Relaxed structures from a DFT study of these cases:
- an O vacancy with added H near the interface of HfO2 on Si(001)
- an O vacancy near the interface of HfO2 on Si(001)

They can include metastable forms and reference structures, such as a clean host or a free molecule. Learned potentials proposed many of the starting structures, and made any amorphous part.

A periodic cell (H5Hf39O89Si104, charge +3), relaxed in r2SCAN:
237
Lattice="10.8885 0 0 0 10.8885 0 -0.3885 -0.5417 31.6355" pbc="T T T"
O 1.218 4.168 0.24
O 1.328 9.366 0.157
Si 7.648 8.371 0.396
Si 0.159 10.492 0.43
Si 5.355 10.691 0.433
Si 2.41 3.073 0.544
Si -0.006 5.19 0.649
Si 7.443 3.18 0.723
Si 5.825 4.973 0.737
Si 2.385 8.224 0.681
Si 1.24 1.325 1.686
Si 9.325 9.48 1.703
Si 6.536 1.335 1.826
Si 9.313 4.021 1.907
Si 3.973 4.108 1.931
Si 6.699 6.794 1.9
Si 3.925 9.494 1.879
Si 1.142 6.751 1.966
Si 8.014 -0.011 3.104
Si 10.732 2.612 3.142
Si 2.561 0.024 3.17
Si 5.29 8.131 3.224
Si 10.634 8.157 3.199
Si 5.225 2.661 3.274
Si 2.592 5.453 3.269
Si 8.068 5.472 3.28
Si 9.36 1.313 4.53
Si 1.196 4.027 4.523
Si 1.166 9.533 4.509
Si 6.67 9.526 4.52
Si 3.883 1.323 4.62
Si 6.641 4.072 4.557
Si 3.922 6.816 4.615
Si 9.39 6.809 4.646
Si 5.301 -0.029 5.909
Si 10.71 -0.024 5.906
Si 2.534 2.707 5.94
Si 8.017 2.704 5.891
Si 5.288 5.433 5.934
Si 10.769 5.412 5.917
Si 2.531 8.185 5.906
Si 7.996 8.179 5.928
Si 1.169 1.343 7.276
Si 6.652 1.35 7.267
Si 3.917 4.074 7.282
Si 9.379 4.066 7.253
Si 1.217 6.791 7.285
Si 6.647 6.814 7.281
Si 3.92 9.517 7.261
Si 9.363 9.518 7.29
Si 2.563 -0.004 8.603
Si 8.004 -0.007 8.642
Si 5.289 2.714 8.626
Si 10.724 2.722 8.632
Si 8.033 5.447 8.599
Si 10.724 8.148 8.631
Si 5.271 8.164 8.631
Si 2.579 5.439 8.653
Si 3.902 1.357 9.973
Si 9.367 1.367 9.986
Si 1.206 4.07 10.003
Si 6.666 4.105 9.951
Si 3.951 6.794 10.009
Si 9.378 6.781 9.998
Si 1.219 9.517 9.962
Si 6.619 9.532 10
Si -0.126 0.011 11.304
Si 8.015 2.762 11.312
Si 7.967 8.122 11.323
Si 2.572 8.162 11.327
Si 5.25 0.03 11.351
Si 2.565 2.705 11.366
Si -0.123 5.443 11.37
Si 5.327 5.431 11.356
Si 9.366 9.519 12.565
Si 1.207 1.347 12.745
Si 6.591 1.478 12.652
Si 3.959 4.061 12.702
Si 9.385 4.084 12.709
Si 1.276 6.792 12.724
Si 3.898 9.526 12.705
Si 6.647 6.778 12.771
Si 7.996 0.061 13.8
Si -0.172 8.183 13.933
Si 2.534 -0.044 14.115
Si -0.15 2.731 14.09
Si 2.716 5.444 14.098
Si 8.056 5.408 14.119
Si 5.228 8.163 14.072
Si 5.294 2.803 14.171
Si 6.674 9.639 15.167
Si 9.256 1.331 15.275
Si 1.248 4.15 15.437
Si 9.508 6.779 15.371
Si 1.145 9.432 15.419
Si 4.003 1.25 15.489
Si 6.703 4.154 15.626
Si 3.991 6.822 15.611
Si 8.106 8.317 16.367
Si 10.33 10.597 16.528
Si 2.548 2.624 16.615
Si 0.354 5.905 16.739
Si 2.026 7.647 16.663
Si 5.573 0.015 16.802
Si 7.729 2.343 16.752
Si 5.86 6.011 16.967
O 6.891 7.422 17.176
O 9.163 9.462 17.166
O 6.611 1.218 17.319
O 10.58 0.424 18.001
H 8.428 2.829 17.971
O 5.045 9.913 18.024
H 2.187 8.083 18.068
O 2.343 2.329 18.187
O -0.015 5.444 18.244
O 5.686 5.933 18.603
H 6.375 2.681 19.041
Hf 5.906 8.026 19.173
O 7.668 8.996 19.307
Hf 9.217 10.251 19.254
Hf 0.974 1.427 19.477
O 5.905 3.351 19.55
O 1.67 10.334 19.528
O 3.843 7.897 19.634
Hf 3.643 10.021 19.736
O 10.567 2.875 19.802
O 8.561 6.212 19.842
O 8.048 0.904 19.861
O 4.556 1.023 20.01
Hf 10.087 4.884 19.971
O 10.097 8.776 20.251
Hf 3.984 3.107 20.417
O 2.508 4.477 20.517
Hf 6.853 5.078 20.513
O 8.443 3.791 20.622
O 10.462 0.412 20.747
O 5.412 9.522 20.702
Hf 6.357 0.457 20.94
O 6.529 7.174 20.856
O 2.164 1.951 21.027
O 4.84 4.982 21.116
Hf 3.266 6.557 21.172
Hf 8.448 7.887 21.219
Hf 9.151 2.02 21.386
O 0.35 5.306 21.519
Hf 0.831 9.586 21.478
O 1.506 7.65 21.592
O 2.927 10.058 21.637
O 7.611 9.873 21.846
O 7.213 1.878 22.146
O 4.195 2.759 22.346
Hf 1.583 3.811 22.319
O 9.13 6.345 22.406
O 4.359 7.547 22.402
O 6.918 4.949 22.535
O 10.605 2.83 22.557
O 5.223 0.266 22.733
Hf 3.184 0.783 22.844
O 10.132 8.73 22.783
O 3.007 5.357 22.948
Hf 5.647 8.944 22.898
Hf 0.151 6.772 23.036
O 1.055 -0.227 23.223
Hf 5.046 4.518 23.319
O 7.452 7.979 23.294
O 9.183 0.768 23.365
O 2.003 2.251 23.641
Hf 8.604 9.759 23.798
Hf 0.174 1.463 24.104
Hf 6.764 1.472 24.135
O 0.834 5.026 24.053
Hf 7.86 6.007 24.074
O 1.619 7.716 24.361
O 6.095 3.273 24.453
O 5.748 6.02 24.543
O 6.729 10.324 24.489
O 3.253 -0.278 24.564
O 9.925 6.664 24.848
O 4.942 8.591 24.81
Hf 2.615 5.971 24.987
O 3.701 4.228 25.127
O 8.56 4.424 25.225
Hf 1.633 9.527 25.376
O 0.27 2.845 25.547
O 5.094 1.341 25.572
O 8.948 9.61 25.73
O 0.681 0.367 25.785
O 8.009 1.502 25.756
Hf 10.52 4.78 25.799
O 7.656 7.055 25.877
Hf 4.756 10.284 25.98
Hf 5.682 7.248 26.182
Hf 4.374 2.979 26.494
O 3.655 6.831 26.498
O 1.412 5.65 26.557
Hf 9.417 7.747 26.636
O 0.372 8.649 26.797
O 3.046 9.478 26.847
Hf 7.784 3.286 26.855
O 5.932 4.203 26.917
O 6.222 9.194 27.068
Hf 8.017 -0.139 27.338
Hf 0.476 1.812 27.39
O 2.5 2.694 27.375
O 9.771 3.365 27.352
O 9.888 5.964 27.521
O 9.814 0.492 27.895
O 4.484 0.332 27.966
O 7.065 1.684 27.99
Hf 2.341 6.681 28.164
O 6.136 6.733 28.153
O 8.892 8.898 28.241
O 1.427 0.216 28.555
O 7.829 4.299 28.748
O 3.675 5.283 28.688
O 4.741 2.947 28.775
Hf -0.073 9.725 28.761
Hf 5.862 4.885 28.918
Hf 3.126 9.937 28.904
Hf 10.077 4.605 29.047
O 0.517 2.967 29.106
O 1.643 8.477 29.059
O 6.939 -0.438 29.204
Hf 2.487 3.628 29.196
O 1.191 5.372 29.185
O 4.366 8.413 29.224
Hf 6.362 8.482 29.239
Hf 5.645 1.169 29.317
O 7.503 7.346 30.501
O 4.406 -0.072 30.634
O 10.196 10.273 30.55
O 2.789 2.407 30.743
O 5.349 4.869 30.814
H 7.232 2.304 30.864
O 9.771 5.127 30.92
H 2.646 7.008 31.156
O 6.083 9.002 31.552

A periodic cell (H5Hf39O89Si104, charge +3), relaxed in r2SCAN:
237
Lattice="10.8885 0 0 0 10.8885 0 -0.3885 -0.5417 31.6355" pbc="T T T"
O 1.192 4.155 0.244
O 1.306 9.366 0.163
Si 7.617 8.363 0.389
Si 0.131 10.488 0.436
Si 5.322 10.668 0.446
Si 2.409 3.086 0.532
Si 7.42 3.172 0.716
Si 5.812 4.973 0.705
Si 10.872 5.192 0.651
Si 2.358 8.225 0.7
Si 1.225 1.331 1.674
Si 9.293 9.478 1.704
Si 6.506 1.331 1.823
Si 9.287 4.028 1.9
Si 3.958 4.125 1.926
Si 6.67 6.788 1.894
Si 3.893 9.492 1.904
Si 1.116 6.752 1.983
Si 7.984 -0.011 3.111
Si 10.709 2.618 3.137
Si 2.526 0.031 3.182
Si 5.266 8.125 3.235
Si 10.601 8.158 3.21
Si 5.197 2.666 3.274
Si 2.572 5.455 3.28
Si 8.037 5.47 3.283
Si 9.332 1.322 4.534
Si 1.167 4.031 4.531
Si 1.131 9.538 4.524
Si 6.639 9.529 4.532
Si 3.851 1.333 4.628
Si 6.61 4.073 4.568
Si 3.892 6.82 4.634
Si 9.354 6.81 4.657
Si 5.266 -0.022 5.922
Si 10.675 -0.015 5.923
Si 7.987 2.708 5.906
Si 10.737 5.415 5.932
Si 2.499 8.191 5.925
Si 7.963 8.183 5.946
Si 2.501 2.713 5.953
Si 5.258 5.435 5.953
Si 1.135 1.355 7.294
Si 6.616 1.356 7.287
Si 3.879 4.08 7.303
Si 9.344 4.074 7.276
Si 1.18 6.798 7.307
Si 6.611 6.821 7.303
Si 3.885 9.529 7.283
Si 9.325 9.527 7.311
Si 2.525 0.008 8.628
Si 7.996 5.458 8.626
Si 7.965 0.001 8.669
Si 5.25 2.72 8.65
Si 10.688 2.728 8.659
Si 2.542 5.446 8.679
Si 5.234 8.174 8.657
Si 10.685 8.158 8.657
Si 3.862 1.367 10.007
Si 9.329 1.374 10.017
Si 1.163 4.082 10.034
Si 6.623 4.117 9.977
Si 3.909 6.808 10.038
Si 9.335 6.797 10.033
Si 1.175 9.534 9.989
Si 6.581 9.539 10.036
Si 10.715 0.013 11.349
Si 7.976 2.777 11.337
Si 5.21 0.036 11.389
Si 2.519 2.715 11.4
Si 5.289 5.449 11.388
Si 10.722 5.46 11.406
Si 7.929 8.137 11.375
Si 2.523 8.178 11.356
Si 9.327 9.525 12.638
Si 6.562 1.487 12.679
Si 3.909 4.088 12.726
Si 9.332 4.106 12.744
Si 3.852 9.528 12.742
Si 1.153 1.359 12.784
Si 1.221 6.824 12.763
Si 6.607 6.788 12.822
Si 7.961 0.087 13.863
Si 10.668 8.182 14.03
Si 2.476 -0.045 14.148
Si 10.673 2.748 14.127
Si 2.661 5.479 14.12
Si 5.176 8.165 14.123
Si 5.262 2.828 14.171
Si 8.023 5.425 14.186
Si 6.625 9.649 15.204
Si 9.196 1.375 15.358
Si 1.165 4.217 15.441
Si 3.97 1.28 15.457
Si 9.458 6.778 15.5
Si 1.093 9.456 15.505
Si 6.648 4.158 15.661
Si 3.924 6.826 15.67
Si 8.043 8.344 16.444
Si 2.455 2.637 16.509
Si 10.263 -0.259 16.607
Si 1.978 7.662 16.749
Si 5.512 0.06 16.798
Si 7.654 2.378 16.851
Si 0.319 5.903 16.892
Si 5.795 5.989 17.015
O 6.77 7.435 17.186
O 9.099 9.506 17.202
O 6.549 1.225 17.369
O 2.148 2.299 18.042
O 4.951 9.999 18.031
O 10.49 0.426 18.098
H 8.346 2.885 18.059
H 2.189 8.085 18.152
O 0.095 5.396 18.427
O 5.721 5.864 18.664
H 2.055 5 19.206
Hf 5.951 8.064 19.192
O 7.755 8.847 19.209
Hf 9.154 10.232 19.376
Hf 0.928 1.463 19.46
O 1.706 10.405 19.531
O 2.927 5.007 19.628
O 8.511 6.107 19.743
O 3.922 8.036 19.683
O 10.438 2.842 19.803
Hf 3.66 10.111 19.754
O 8.048 0.953 19.885
O 4.244 1.177 20.023
O 5.932 3.067 20.008
O 10.239 8.724 20.124
Hf 10.079 4.863 20.166
Hf 3.934 3.299 20.31
Hf 6.827 4.986 20.488
O 5.585 9.815 20.627
Hf 6.225 1.04 20.727
O 8.447 3.785 20.732
O 10.508 0.393 20.846
O 2.017 2.521 20.806
O 6.552 7.234 20.894
Hf 8.605 7.749 21.123
O 4.809 5.055 21.186
Hf 3.394 6.706 21.202
Hf 9.201 2.02 21.426
O 0.765 5.127 21.447
O 1.596 7.655 21.549
Hf 0.782 9.536 21.476
O 8.056 9.731 21.643
O 2.783 10.253 21.719
O 7.274 1.983 22.16
O 9.378 6.037 22.164
O 3.912 2.923 22.339
O 4.428 7.806 22.379
O 6.942 4.928 22.525
O 5.366 0.433 22.643
O -0.222 2.81 22.645
Hf 1.708 3.671 22.583
O 10.19 8.403 22.58
Hf 5.98 9.002 22.674
Hf 3.418 0.752 22.939
O 3.035 5.445 22.933
Hf 0.331 6.619 22.947
O 7.68 7.852 23.181
Hf 5.074 4.5 23.32
O 9.116 0.87 23.401
O 0.524 10.302 23.494
O 1.951 1.926 23.64
Hf 8.93 9.716 23.622
Hf 7.957 5.939 24.007
Hf 6.932 1.373 24.087
O 0.919 4.929 24.116
O 7.012 10.242 24.091
Hf 0.091 1.384 24.207
O 1.643 7.637 24.343
O 5.982 3.113 24.393
O 3.208 -0.416 24.513
O 5.792 5.977 24.517
O 9.97 6.576 24.744
O 5.18 8.673 24.734
Hf 2.684 5.969 25.019
O 3.68 4.155 25.081
O 8.596 4.346 25.225
Hf 1.535 9.473 25.343
O 5.134 1.163 25.532
O 0.302 2.82 25.569
O 9.007 9.566 25.623
O 8.053 1.427 25.804
Hf 10.557 4.765 25.813
O 7.725 6.984 25.801
O 0.765 0.378 25.88
Hf 4.661 10.174 26.01
Hf 5.775 7.269 26.09
Hf 4.468 2.895 26.401
O 3.751 6.872 26.456
O 1.48 5.671 26.575
Hf 9.438 7.736 26.578
O 0.385 8.602 26.789
Hf 7.861 3.24 26.916
O 5.994 4.122 26.873
O 2.973 9.453 26.862
O 6.263 9.207 27.037
Hf 8.036 -0.177 27.325
O 2.583 2.652 27.34
Hf 0.536 1.799 27.432
O 9.845 3.363 27.395
O 9.936 5.96 27.494
O 9.836 0.471 27.893
O 4.481 0.281 27.988
O 7.092 1.641 28.014
O 6.198 6.726 28.087
Hf 2.455 6.73 28.174
O 8.913 8.87 28.181
O 1.429 0.208 28.627
O 3.762 5.286 28.629
O 4.786 2.916 28.747
O 7.862 4.284 28.735
Hf -0.081 9.702 28.777
Hf 5.906 4.873 28.875
Hf 3.102 9.932 28.94
O 0.625 2.996 29.111
Hf 2.603 3.625 29.149
Hf 10.211 4.64 29.052
O 4.3 8.314 29.137
O 1.623 8.472 29.079
O 6.937 -0.489 29.205
O 1.294 5.403 29.183
Hf 6.316 8.445 29.218
Hf 5.659 1.129 29.322
O 7.466 7.342 30.486
O 10.157 10.243 30.549
O 4.375 -0.132 30.622
O 2.826 2.446 30.744
O 5.37 4.857 30.771
H 7.213 2.284 30.858
O 9.805 5.152 30.901
H 2.632 7.011 31.179
O 6.03 8.97 31.547

A periodic cell (H5Hf39O89Si104, charge +3), relaxed in r2SCAN:
237
Lattice="10.8885 0 0 0 10.8885 0 -0.3885 -0.5417 31.6355" pbc="T T T"
O 1.197 4.22 0.204
O 1.332 9.43 0.164
Si 7.651 8.428 0.395
Si 5.357 10.728 0.43
Si 2.374 3.112 0.538
Si 0.122 10.509 0.456
Si 10.837 5.215 0.613
Si 7.415 3.21 0.703
Si 5.812 5.017 0.705
Si 2.367 8.264 0.694
Si 1.206 1.366 1.682
Si 9.305 9.512 1.744
Si 6.518 1.376 1.83
Si 9.288 4.053 1.899
Si 3.953 4.154 1.906
Si 1.097 6.786 1.945
Si 6.681 6.837 1.881
Si 3.919 9.531 1.877
Si 7.992 0.035 3.126
Si 10.707 2.654 3.15
Si 2.545 0.066 3.166
Si 5.28 8.168 3.229
Si 10.619 8.185 3.222
Si 5.203 2.71 3.269
Si 2.564 5.494 3.252
Si 8.047 5.513 3.274
Si 1.18 4.069 4.527
Si 1.156 9.572 4.52
Si 6.651 9.564 4.537
Si 3.866 1.367 4.621
Si 9.343 1.357 4.551
Si 6.623 4.114 4.562
Si 3.897 6.852 4.613
Si 9.369 6.838 4.66
Si 5.281 0.014 5.923
Si 10.699 0.016 5.924
Si 2.52 2.75 5.946
Si 7.998 2.748 5.911
Si 10.754 5.448 5.937
Si 5.268 5.473 5.943
Si 2.52 8.223 5.923
Si 7.981 8.217 5.946
Si 1.163 1.388 7.292
Si 6.636 1.388 7.29
Si 3.902 4.112 7.3
Si 9.366 4.105 7.28
Si 1.203 6.83 7.308
Si 6.629 6.853 7.297
Si 3.907 9.559 7.284
Si 9.349 9.555 7.311
Si 2.551 0.041 8.631
Si 8.018 5.492 8.625
Si 7.994 0.033 8.671
Si 5.274 2.754 8.654
Si 10.718 2.759 8.658
Si 2.57 5.478 8.68
Si 5.261 8.204 8.657
Si 10.713 8.191 8.662
Si 3.891 1.397 10.013
Si 9.368 1.401 10.018
Si 1.2 4.108 10.035
Si 6.658 4.144 9.979
Si 3.94 6.839 10.041
Si 9.366 6.823 10.033
Si 1.205 9.567 9.995
Si 6.61 9.568 10.036
Si 8.024 2.807 11.336
Si -0.129 0.053 11.363
Si 5.243 0.066 11.393
Si 2.549 2.741 11.415
Si -0.128 5.485 11.403
Si 5.316 5.468 11.388
Si 2.564 8.218 11.359
Si 7.966 8.169 11.372
Si 9.364 9.56 12.636
Si 6.608 1.518 12.67
Si 3.948 4.107 12.74
Si 9.403 4.108 12.749
Si 1.196 1.387 12.819
Si 1.267 6.849 12.752
Si 6.644 6.808 12.808
Si 3.872 9.58 12.758
Si 8.002 0.123 13.865
Si -0.167 8.219 14.009
Si 8.078 5.438 14.15
Si 2.678 5.491 14.125
Si 5.215 8.198 14.096
Si 2.544 0.022 14.21
Si -0.14 2.79 14.182
Si 5.302 2.821 14.173
Si 6.652 9.679 15.187
Si 9.245 1.393 15.375
Si 9.518 6.791 15.447
Si 4.007 1.358 15.538
Si 1.281 4.195 15.508
Si 1.132 9.483 15.509
Si 6.715 4.157 15.618
Si 3.96 6.859 15.634
Si 8.09 8.351 16.368
Si 10.278 -0.272 16.618
Si 2.012 7.68 16.749
Si 5.536 0.052 16.82
Si 2.679 2.805 16.792
Si 7.681 2.372 16.86
Si 0.354 5.907 16.855
Si 5.885 6.023 16.905
O 6.839 7.46 17.158
O 9.096 9.483 17.213
O 6.598 1.203 17.403
O 1.856 1.865 17.81
H 3.913 4.588 17.785
O 3.568 3.712 18.022
O 10.455 0.358 18.146
H 8.349 2.901 18.074
H 2.248 8.116 18.146
O 5.002 9.94 18.059
O 0.011 5.417 18.376
O 5.749 5.86 18.552
Hf 5.931 8.046 19.138
O 7.743 8.802 19.284
Hf 0.897 1.402 19.437
Hf 9.151 10.188 19.378
O 1.692 10.337 19.64
O 8.497 6.09 19.739
O 10.424 2.823 19.793
O 3.921 8.016 19.757
Hf 3.672 10.095 19.817
O 8.051 0.918 19.911
O 4.32 1.137 19.895
O 5.985 3.049 20.068
Hf 3.985 3.196 20.134
Hf 10.103 4.855 20.11
O 10.229 8.7 20.154
Hf 6.786 4.99 20.42
O 2.049 2.682 20.628
O 4.369 5.093 20.645
Hf 6.241 1.006 20.734
O 8.436 3.814 20.717
O 5.585 9.798 20.664
O 6.491 7.149 20.846
O 10.479 0.363 20.87
Hf 8.563 7.712 21.107
Hf 9.208 2.042 21.382
O 0.825 5.153 21.399
Hf 3.453 6.808 21.377
Hf 0.811 9.544 21.492
O 1.625 7.677 21.639
O 7.997 9.711 21.715
O 2.843 10.379 21.796
O 7.284 2.024 22.158
O 9.321 5.973 22.174
O 3.999 2.853 22.322
Hf 1.759 3.635 22.49
O 6.677 4.911 22.453
O 4.482 7.875 22.51
O 10.165 8.337 22.549
O -0.183 2.786 22.601
O 5.467 0.383 22.67
Hf 6.039 9.074 22.728
O 3.178 5.353 22.991
Hf 0.285 6.569 22.954
Hf 3.537 0.704 23.226
O 7.661 7.816 23.172
O 9.124 0.854 23.355
Hf 5.064 4.242 23.543
O 0.419 10.232 23.519
O 1.95 1.861 23.553
Hf 9.016 9.675 23.6
Hf 7.07 1.308 24.021
Hf 7.869 5.914 23.95
O 0.924 4.859 24.057
Hf 0.101 1.359 24.181
O 7.087 10.217 24.214
O 1.59 7.52 24.388
O 3.078 10.168 24.517
O 5.734 5.886 24.559
O 6.169 3.007 24.668
O 9.919 6.511 24.727
O 5.202 8.674 24.804
Hf 2.665 5.839 25.032
O 8.532 4.314 25.119
O 3.676 3.99 25.174
O 4.659 1.106 25.254
Hf 1.425 9.356 25.405
O 0.309 2.77 25.558
O 9.115 9.486 25.597
O 8.202 1.393 25.745
Hf 10.491 4.686 25.765
O 7.656 6.951 25.751
O 0.713 0.313 25.879
Hf 5.705 7.22 26.11
Hf 4.542 10.138 26.051
O 1.39 5.549 26.54
O 3.67 6.808 26.464
Hf 4.407 2.715 26.597
Hf 9.358 7.654 26.583
Hf 7.661 3.249 26.731
O 5.802 4.202 26.895
O 0.364 8.402 26.91
O 2.895 9.382 26.922
O 6.26 9.276 27.026
Hf 7.957 -0.185 27.166
O 9.676 3.268 27.298
Hf 0.414 1.739 27.433
O 2.482 2.636 27.414
O 9.812 5.855 27.434
O 6.587 1.61 27.519
O 4.313 0.379 27.943
O 9.732 0.405 27.9
Hf 2.216 6.676 28.13
O 6.181 6.782 28.11
O 8.775 8.814 28.154
O 1.32 0.162 28.626
O 7.727 4.191 28.648
O 3.589 5.337 28.717
O 4.691 2.962 28.814
Hf -0.164 9.665 28.801
Hf 5.785 4.924 28.859
Hf 9.978 4.533 29
Hf 3.058 9.904 28.987
O 6.982 -0.299 29.13
O 0.449 2.955 29.092
O 1.08 5.373 29.135
O 1.618 8.442 29.139
Hf 2.424 3.645 29.187
O 4.471 8.54 29.183
Hf 6.47 8.548 29.197
Hf 5.574 1.159 29.282
O 7.558 7.425 30.497
O 4.385 -0.029 30.622
O 10.094 10.199 30.565
O 2.731 2.426 30.722
H 7.173 2.31 30.832
O 5.38 4.916 30.773
O 9.699 5.083 30.865
H 2.627 7.044 31.168
O 6.111 9.076 31.515

A periodic cell (H5Hf39O89Si104, charge +2, net moment 1 μB), relaxed in r2SCAN:
237
Lattice="10.8885 0 0 0 10.8885 0 -0.3885 -0.5417 31.6355" pbc="T T T"
O 1.196 4.213 0.209
O 1.336 9.425 0.164
Si 7.652 8.428 0.395
Si 5.359 10.73 0.429
Si 2.377 3.108 0.54
Si 0.125 10.504 0.453
Si 10.839 5.212 0.617
Si 7.418 3.208 0.709
Si 5.815 5.014 0.707
Si 2.372 8.26 0.697
Si 1.208 1.361 1.684
Si 9.308 9.508 1.744
Si 6.521 1.373 1.834
Si 9.29 4.049 1.904
Si 3.956 4.148 1.909
Si 1.101 6.782 1.947
Si 6.683 6.835 1.883
Si 3.923 9.529 1.879
Si 7.994 0.03 3.13
Si 2.546 0.06 3.169
Si 10.709 2.649 3.154
Si 5.281 8.165 3.233
Si 10.621 8.18 3.225
Si 5.205 2.705 3.274
Si 2.565 5.488 3.256
Si 8.047 5.508 3.279
Si 1.182 4.064 4.532
Si 1.158 9.565 4.525
Si 6.654 9.559 4.542
Si 3.868 1.361 4.626
Si 9.345 1.351 4.556
Si 6.624 4.107 4.567
Si 3.899 6.847 4.617
Si 9.37 6.832 4.665
Si 5.283 0.008 5.93
Si 10.699 0.009 5.931
Si 7.999 2.742 5.919
Si 10.755 5.442 5.944
Si 5.269 5.467 5.947
Si 2.521 8.217 5.93
Si 2.522 2.744 5.953
Si 7.983 8.21 5.952
Si 1.164 1.381 7.298
Si 6.637 1.381 7.3
Si 3.904 4.106 7.308
Si 9.368 4.098 7.288
Si 1.204 6.823 7.318
Si 6.63 6.845 7.302
Si 9.351 9.548 7.32
Si 3.908 9.552 7.292
Si 2.551 0.034 8.638
Si 8.017 5.484 8.632
Si 7.994 0.022 8.682
Si 5.274 2.748 8.663
Si 10.72 2.751 8.666
Si 2.571 5.47 8.69
Si 5.262 8.192 8.664
Si 10.712 8.183 8.673
Si 3.89 1.391 10.02
Si 9.37 1.393 10.026
Si 1.201 4.099 10.046
Si 6.657 4.139 9.988
Si 9.363 6.814 10.046
Si 1.207 9.558 10.004
Si 6.61 9.552 10.046
Si 3.942 6.828 10.052
Si 8.027 2.802 11.339
Si -0.13 0.043 11.371
Si 5.239 0.053 11.394
Si 2.551 2.734 11.426
Si -0.128 5.475 11.413
Si 5.317 5.458 11.403
Si 2.566 8.207 11.367
Si 7.958 8.15 11.389
Si 9.362 9.546 12.642
Si 6.6 1.512 12.659
Si 1.196 1.377 12.826
Si 3.95 4.096 12.757
Si 9.398 4.104 12.761
Si 1.276 6.832 12.759
Si 6.641 6.791 12.838
Si 3.875 9.568 12.766
Si 7.994 0.116 13.852
Si -0.167 8.202 14.008
Si 2.679 5.489 14.134
Si 5.2 8.174 14.116
Si 2.539 0.008 14.209
Si -0.142 2.781 14.181
Si 5.316 2.799 14.172
Si 8.063 5.411 14.18
Si 6.649 9.671 15.177
Si 9.234 1.38 15.363
Si 4.01 1.343 15.526
Si 1.283 4.181 15.505
Si 9.518 6.781 15.452
Si 1.127 9.469 15.505
Si 6.689 4.131 15.645
Si 3.971 6.824 15.664
Si 8.098 8.36 16.359
Si 10.286 -0.27 16.588
Si 2.017 7.659 16.724
Si 5.538 0.045 16.809
Si 7.668 2.344 16.839
Si 2.688 2.791 16.767
Si 0.368 5.902 16.839
Si 5.918 6.043 16.872
O 6.87 7.518 17.211
O 9.1 9.493 17.214
O 6.597 1.179 17.427
H 3.935 4.579 17.687
O 1.903 1.864 17.835
H 8.358 2.869 18.045
O 3.583 3.719 17.986
O 10.478 0.368 18.12
H 2.257 8.132 18.111
O 4.998 9.936 18.058
O 0.002 5.403 18.361
O 5.801 5.881 18.546
Hf 5.943 8.05 19.123
O 7.745 8.833 19.329
Hf 9.168 10.2 19.343
Hf 0.902 1.402 19.424
O 1.692 10.339 19.646
O 10.426 2.823 19.787
O 8.515 6.115 19.755
O 3.926 8.022 19.753
Hf 3.679 10.098 19.794
O 8.055 0.91 19.918
O 4.314 1.147 19.894
O 5.978 3.061 20.066
Hf 3.98 3.211 20.075
Hf 10.109 4.859 20.087
O 10.222 8.718 20.162
Hf 6.787 5.01 20.397
O 2.053 2.704 20.621
O 4.358 5.098 20.636
Hf 6.237 1.017 20.728
O 8.434 3.823 20.694
O 5.57 9.817 20.675
O 6.494 7.156 20.849
O 10.478 0.37 20.864
Hf 8.551 7.733 21.113
Hf 9.207 2.052 21.366
O 0.81 5.165 21.398
Hf 3.45 6.82 21.361
Hf 0.809 9.556 21.489
O 1.619 7.685 21.641
O 7.958 9.725 21.764
O 2.837 10.394 21.796
O 7.284 2.039 22.152
O 9.301 5.984 22.207
O 3.991 2.856 22.324
O 6.672 4.917 22.444
Hf 1.765 3.642 22.474
O 4.48 7.878 22.505
O -0.185 2.791 22.596
O 10.154 8.351 22.556
O 5.469 0.402 22.677
Hf 6.028 9.091 22.735
O 3.175 5.358 22.984
Hf 0.272 6.577 22.952
Hf 3.533 0.724 23.208
O 7.646 7.826 23.196
O 9.118 0.859 23.354
Hf 5.059 4.248 23.52
O 0.417 10.241 23.524
O 1.945 1.876 23.553
Hf 9 9.685 23.608
Hf 7.862 5.919 23.94
Hf 7.068 1.323 24.013
O 0.922 4.87 24.054
Hf 0.095 1.371 24.173
O 7.067 10.237 24.249
O 1.589 7.531 24.387
O 3.08 10.185 24.513
O 5.722 5.891 24.554
O 6.165 3.019 24.665
O 9.922 6.525 24.74
O 5.188 8.671 24.806
Hf 2.663 5.848 25.02
O 8.533 4.323 25.12
O 3.672 4 25.169
O 4.65 1.122 25.259
Hf 1.429 9.368 25.394
O 0.304 2.778 25.555
O 9.094 9.494 25.609
O 8.207 1.41 25.742
Hf 10.492 4.696 25.761
O 7.651 6.944 25.76
O 0.71 0.322 25.877
Hf 4.544 10.148 26.041
Hf 5.701 7.219 26.106
O 1.391 5.555 26.537
O 3.666 6.806 26.467
Hf 4.405 2.731 26.582
Hf 9.353 7.655 26.58
Hf 7.661 3.256 26.725
O 5.804 4.212 26.894
O 0.355 8.423 26.901
O 2.899 9.385 26.916
O 6.256 9.277 27.027
Hf 7.954 -0.184 27.149
O 9.676 3.274 27.299
Hf 0.411 1.743 27.426
O 2.48 2.639 27.41
O 9.816 5.861 27.44
O 6.583 1.614 27.51
O 4.31 0.376 27.943
O 9.728 0.408 27.895
Hf 2.219 6.672 28.124
O 6.175 6.783 28.113
O 8.77 8.814 28.157
O 1.319 0.163 28.621
O 7.728 4.193 28.65
O 3.59 5.337 28.72
O 4.688 2.965 28.809
Hf -0.168 9.667 28.789
Hf 5.787 4.925 28.859
Hf 9.981 4.533 28.999
Hf 3.057 9.902 28.978
O 6.981 -0.296 29.125
O 0.449 2.953 29.093
O 1.083 5.369 29.134
O 1.617 8.438 29.129
Hf 2.426 3.642 29.183
O 4.472 8.543 29.189
Hf 6.473 8.552 29.192
Hf 5.571 1.16 29.271
O 7.557 7.425 30.496
O 4.388 -0.025 30.623
O 10.099 10.191 30.562
O 2.73 2.425 30.721
H 7.176 2.309 30.839
O 5.381 4.912 30.775
O 9.702 5.079 30.867
H 2.631 7.04 31.17
O 6.114 9.078 31.516
